Relaxed structures: Ag6TaNbS8

In Ag6TaNbS8, every Ta atom was replaced by P or Sb. Each began in the structure of Ag6TaNbS8, and the atoms and the lattice relaxed within its symmetry.

Ag6TaNbS8 (P-4m2), relaxed in HSE06 (VASP):
{"group": "P-4m2", "cell": {"a": 8.669, "c": 6.128}, "sites": [["Ag", "1a", 0, 0, 0], ["Ag", "1b", 0.5, 0.5, 0], ["Ag", "4i", 0.2489, 0.2489, 0.5], ["Nb", "1d", 0, 0, 0.5], ["S", "4j", 0, 0.218, 0.2815], ["S", "4k", 0.282, 0.5, 0.7175], ["Ta", "1c", 0.5, 0.5, 0.5]]}

Ag6TaNbS8 (P-4m2), relaxed in PBEsol (VASP):
{"group": "P-4m2", "cell": {"a": 8.403, "c": 5.941}, "sites": [["Ag", "1a", 0, 0, 0], ["Ag", "1b", 0.5, 0.5, 0], ["Ag", "4i", 0.249, 0.249, 0.5], ["Nb", "1d", 0, 0, 0.5], ["S", "4j", 0, 0.2267, 0.2728], ["S", "4k", 0.2735, 0.5, 0.726], ["Ta", "1c", 0.5, 0.5, 0.5]]}

Ag6TaNbS8 (P-4m2), relaxed in BEEF-vdW (VASP):
{"group": "P-4m2", "cell": {"a": 8.726, "c": 6.17}, "sites": [["Ag", "1a", 0, 0, 0], ["Ag", "1b", 0.5, 0.5, 0], ["Ag", "4i", 0.2488, 0.2488, 0.5], ["Nb", "1d", 0, 0, 0.5], ["S", "4j", 0, 0.2197, 0.2797], ["S", "4k", 0.2806, 0.5, 0.7188], ["Ta", "1c", 0.5, 0.5, 0.5]]}

Ag6PNbS8 (P-4m2), relaxed in PBEsol (VASP):
{"group": "P-4m2", "cell": {"a": 8.645, "c": 6.052}, "sites": [["Ag", "1a", 0, 0, 0], ["Ag", "1b", 0.5, 0.5, 0], ["Ag", "4i", 0.2373, 0.2373, 0.5], ["Nb", "1d", 0, 0, 0.5], ["P", "1c", 0.5, 0.5, 0.5], ["S", "4j", 0, 0.2198, 0.2734], ["S", "4k", 0.3009, 0.5, 0.6893]]}

Ag6PNbS8 (P-4m2), relaxed in r2SCAN (VASP):
{"group": "P-4m2", "cell": {"a": 8.786, "c": 6.204}, "sites": [["Ag", "1a", 0, 0, 0], ["Ag", "1b", 0.5, 0.5, 0], ["Ag", "4i", 0.2376, 0.2376, 0.5], ["Nb", "1d", 0, 0, 0.5], ["P", "1c", 0.5, 0.5, 0.5], ["S", "4j", 0, 0.216, 0.2779], ["S", "4k", 0.3057, 0.5, 0.6859]]}

Ag6PNbS8 (P-4m2), relaxed in BEEF-vdW (VASP):
{"group": "P-4m2", "cell": {"a": 8.955, "c": 6.342}, "sites": [["Ag", "1a", 0, 0, 0], ["Ag", "1b", 0.5, 0.5, 0], ["Ag", "4i", 0.238, 0.238, 0.5], ["Nb", "1d", 0, 0, 0.5], ["P", "1c", 0.5, 0.5, 0.5], ["S", "4j", 0, 0.2128, 0.2814], ["S", "4k", 0.3084, 0.5, 0.6835]]}

Ag6SbNbS8 (P-4m2), relaxed in HSE06 (VASP):
{"group": "P-4m2", "cell": {"a": 8.941, "c": 6.254}, "sites": [["Ag", "1a", 0, 0, 0], ["Ag", "1b", 0.5, 0.5, 0], ["Ag", "4i", 0.2379, 0.2379, 0.5], ["Nb", "1d", 0, 0, 0.5], ["S", "4j", 0, 0.2104, 0.2826], ["S", "4k", 0.2824, 0.5, 0.7073], ["Sb", "1c", 0.5, 0.5, 0.5]]}

Ag6SbNbS8 (P-4m2), relaxed in PBEsol (VASP):
{"group": "P-4m2", "cell": {"a": 8.699, "c": 5.994}, "sites": [["Ag", "1a", 0, 0, 0], ["Ag", "1b", 0.5, 0.5, 0], ["Ag", "4i", 0.2371, 0.2371, 0.5], ["Nb", "1d", 0, 0, 0.5], ["S", "4j", 0, 0.219, 0.2725], ["S", "4k", 0.2723, 0.5, 0.7151], ["Sb", "1c", 0.5, 0.5, 0.5]]}

Ag6SbNbS8 (P-4m2), relaxed in r2SCAN (VASP):
{"group": "P-4m2", "cell": {"a": 8.857, "c": 6.149}, "sites": [["Ag", "1a", 0, 0, 0], ["Ag", "1b", 0.5, 0.5, 0], ["Ag", "4i", 0.2369, 0.2369, 0.5], ["Nb", "1d", 0, 0, 0.5], ["S", "4j", 0, 0.2147, 0.2771], ["S", "4k", 0.2778, 0.5, 0.7103], ["Sb", "1c", 0.5, 0.5, 0.5]]}

Ag6SbNbS8 (P-4m2), relaxed in BEEF-vdW (VASP):
{"group": "P-4m2", "cell": {"a": 9.03, "c": 6.287}, "sites": [["Ag", "1a", 0, 0, 0], ["Ag", "1b", 0.5, 0.5, 0], ["Ag", "4i", 0.2372, 0.2372, 0.5], ["Nb", "1d", 0, 0, 0.5], ["S", "4j", 0, 0.2115, 0.2806], ["S", "4k", 0.2803, 0.5, 0.7081], ["Sb", "1c", 0.5, 0.5, 0.5]]}
